Relaxed surfaces of BAl10Zn6 (R3m)

Miller indices refer to the conventional cell with roughly a = 5.7 Å, c = 27.8 Å. A slab's termination, or an adsorbate's site, needn't be the most stable one. Unless it was free, the lattice is the bulk crystal's, which may come from another functional.

A (0001) slab (10 Al, 1 B and 6 Zn atoms), relaxed in r2SCAN with the first 9 atoms held:
17
Lattice="5.6797 0 0 -2.8399 4.9188 0 0 0 20.9316" pbc="T T F"
Al 0 3.279 5.604
Al 1.477 0.853 5.695
Al 4.203 0.853 5.695
Al 2.84 3.213 5.695
B 0 0 7.015
Zn 2.84 1.64 8.249
Al 0 1.713 8.251
Al -1.356 4.062 8.251
Al 1.356 4.062 8.251
Al 2.84 0.006 10.53
Al 1.425 2.456 10.53
Al 4.254 2.456 10.53
Zn 0 0 10.552
Zn 0 3.279 12.748
Zn 1.42 0.82 12.757
Zn 4.26 0.82 12.757
Zn 2.84 3.279 12.757

A (0001) slab with H added as an adsorbate (30 Al, 3 B, 1 H and 18 Zn atoms), relaxed in r2SCAN with the first 24 atoms held:
52
Lattice="0 9.8376 0 -8.5196 4.9188 0 0 0 20.9316" pbc="T T F"
Zn -1.431 0.826 5.699
Zn -5.68 3.279 5.724
Zn -2.84 3.267 5.699
Zn 0 3.279 5.724
Zn -7.089 5.745 5.699
Zn -4.27 5.745 5.699
Zn -1.409 5.745 5.699
Zn -5.68 8.186 5.699
Zn -2.84 8.198 5.724
Zn 0 8.186 5.699
Zn -7.11 10.663 5.699
Zn -4.249 10.663 5.699
Zn 0 0 7.886
Al -4.246 2.452 7.937
Al -1.433 2.452 7.937
Al -5.68 4.934 7.937
Zn -2.84 4.919 7.886
Al 0 4.934 7.937
Al -7.086 7.37 7.937
Al -4.273 7.37 7.937
Al -1.406 7.37 7.937
Zn -5.68 9.838 7.886
Al -2.84 9.853 7.937
Al -7.113 12.289 7.937
Zn -0.001 6.565 10.146
Zn -2.846 11.475 10.146
Al -7.019 4.064 10.184
Al -1.414 4.096 10.178
Zn -5.68 6.559 10.162
Al -4.189 8.965 10.184
Al -1.464 8.97 10.232
Al -5.66 11.539 10.232
Al -0.042 1.737 10.252
Al -4.307 4.099 10.255
Al -2.864 6.599 10.255
Al -7.205 9.005 10.252
B -8.48 4.914 11.473
B -5.656 9.806 11.473
B -2.846 4.922 11.642
Al -2.568 2.957 12.476
Al -1.005 5.665 12.476
Al -6.788 5.657 12.611
Al -5.454 7.969 12.611
Al -3.996 10.59 12.654
Al -8.329 12.922 12.654
Al -2.629 8.166 12.805
Al -5.547 12.95 12.805
Al -8.275 8.057 12.904
Al -1.126 0.672 13.195
Al -6.825 10.477 13.195
Al -4.085 5.637 13.267
H -3.613 5.365 14.773

A (0001) slab with H added as an adsorbate (30 Al, 3 B, 1 H and 18 Zn atoms), relaxed in r2SCAN with the first 24 atoms held:
52
Lattice="0 9.8376 0 -8.5196 4.9188 0 0 0 20.9316" pbc="T T F"
Zn -1.431 0.826 5.699
Zn -5.68 3.279 5.724
Zn -2.84 3.267 5.699
Zn 0 3.279 5.724
Zn -7.089 5.745 5.699
Zn -4.27 5.745 5.699
Zn -1.409 5.745 5.699
Zn -5.68 8.186 5.699
Zn -2.84 8.198 5.724
Zn 0 8.186 5.699
Zn -7.11 10.663 5.699
Zn -4.249 10.663 5.699
Zn 0 0 7.886
Al -4.246 2.452 7.937
Al -1.433 2.452 7.937
Al -5.68 4.934 7.937
Zn -2.84 4.919 7.886
Al 0 4.934 7.937
Al -7.086 7.37 7.937
Al -4.273 7.37 7.937
Al -1.406 7.37 7.937
Zn -5.68 9.838 7.886
Al -2.84 9.853 7.937
Al -7.113 12.289 7.937
Zn -2.829 1.65 10.149
Zn -5.665 6.562 10.149
Al 0 1.736 10.183
Al -7.051 4.076 10.169
Al -4.32 4.064 10.169
Al -1.403 4.058 10.195
Al -2.867 6.593 10.195
Al -7.166 9.012 10.188
Al -4.177 8.97 10.183
Al -1.458 8.963 10.188
Zn -8.512 11.482 10.179
Al -5.675 11.531 10.169
B -0.006 0.044 11.477
B -2.893 4.888 11.494
B -5.644 9.81 11.477
Al -1.562 1.021 12.537
Al -6.815 5.733 12.493
Al -1.28 5.819 12.545
Al -5.576 7.974 12.537
Al -4.122 10.907 12.493
Al -7.17 10.736 12.608
Al -8.487 13.016 12.608
Al -5.684 13.114 12.597
Al -8.436 8.211 12.716
Al -2.787 8.264 12.716
Al -2.785 3.392 13.057
Al -4.135 5.73 13.057
H -3.397 4.597 14.258

A (0001) slab (30 Al, 3 B and 18 Zn atoms), relaxed in r2SCAN with the first 24 atoms held:
51
Lattice="0 9.8376 0 -8.5196 4.9188 0 0 0 20.9316" pbc="T T F"
Zn -1.431 0.826 5.699
Zn -5.68 3.279 5.724
Zn -2.84 3.267 5.699
Zn 0 3.279 5.724
Zn -7.089 5.745 5.699
Zn -4.27 5.745 5.699
Zn -1.409 5.745 5.699
Zn -5.68 8.186 5.699
Zn -2.84 8.198 5.724
Zn 0 8.186 5.699
Zn -7.11 10.663 5.699
Zn -4.249 10.663 5.699
Zn 0 0 7.886
Al -4.246 2.452 7.937
Al -1.433 2.452 7.937
Al -5.68 4.934 7.937
Zn -2.84 4.919 7.886
Al 0 4.934 7.937
Al -7.086 7.37 7.937
Al -4.273 7.37 7.937
Al -1.406 7.37 7.937
Zn -5.68 9.838 7.886
Al -2.84 9.853 7.937
Al -7.113 12.289 7.937
Zn -2.842 1.654 10.148
Zn -5.668 6.549 10.148
Zn -0.015 6.55 10.147
Al -0.007 1.71 10.183
Al -7.036 4.068 10.182
Al -4.3 4.076 10.227
Al -1.384 4.075 10.221
Al -2.843 6.602 10.221
Al -7.167 8.985 10.186
Al -4.202 8.977 10.183
Al -1.482 8.976 10.186
Al -5.674 11.548 10.182
B -0.003 0.003 11.497
B -2.837 4.92 11.51
B -5.679 9.833 11.497
Al -1.57 1.019 12.509
Al -6.852 5.759 12.503
Al -5.582 7.969 12.509
Al -0.096 7.974 12.502
Al -7.341 10.686 12.502
Al -4.119 10.862 12.503
Al -8.487 8.18 12.727
Al -2.839 8.235 12.727
Al -5.706 13.101 12.717
Al -2.838 3.365 13.086
Al -4.184 5.697 13.086
Al -1.49 5.698 13.087

A (0001) slab with N added as an adsorbate (30 Al, 3 B, 1 N and 18 Zn atoms), relaxed in r2SCAN with the first 24 atoms held:
52
Lattice="0 9.8376 0 -8.5196 4.9188 0 0 0 20.9316" pbc="T T F"
Zn -1.431 0.826 5.699
Zn -5.68 3.279 5.724
Zn -2.84 3.267 5.699
Zn 0 3.279 5.724
Zn -7.089 5.745 5.699
Zn -4.27 5.745 5.699
Zn -1.409 5.745 5.699
Zn -5.68 8.186 5.699
Zn -2.84 8.198 5.724
Zn 0 8.186 5.699
Zn -7.11 10.664 5.699
Zn -4.249 10.663 5.699
Zn 0 0 7.886
Al -4.246 2.452 7.937
Al -1.433 2.452 7.937
Al -5.68 4.934 7.937
Zn -2.84 4.919 7.886
Al 0 4.934 7.937
Al -7.086 7.37 7.937
Al -4.273 7.37 7.937
Al -1.406 7.37 7.937
Zn -5.68 9.838 7.886
Al -2.84 9.853 7.937
Al -7.113 12.289 7.937
Zn -5.709 6.579 10.141
Zn -0.033 6.573 10.141
Zn -2.822 1.629 10.184
Al -1.37 4.05 10.207
Al -4.318 4.065 10.157
Al -8.506 6.618 10.227
Al -2.851 6.606 10.2
Al -7.147 9.003 10.2
Al -4.192 8.999 10.207
Al -1.465 8.976 10.227
Al -5.68 11.545 10.157
Al -7 4.042 10.286
B -8.492 4.903 11.472
B -2.884 4.889 11.515
B -5.676 9.89 11.515
Al -4.527 5.866 12.43
Al -7.344 10.825 12.43
Al -1.379 5.912 12.606
Al -5.809 8.076 12.606
Al -2.728 3.11 12.672
Al -4.057 10.645 12.672
Al -0.016 3.31 12.791
Al -2.874 8.196 12.791
Al -1.342 0.775 12.926
Al -5.78 3.337 12.919
Al -7.163 5.696 13.07
Al -8.514 13.193 13.07
N -4.27 2.465 13.405
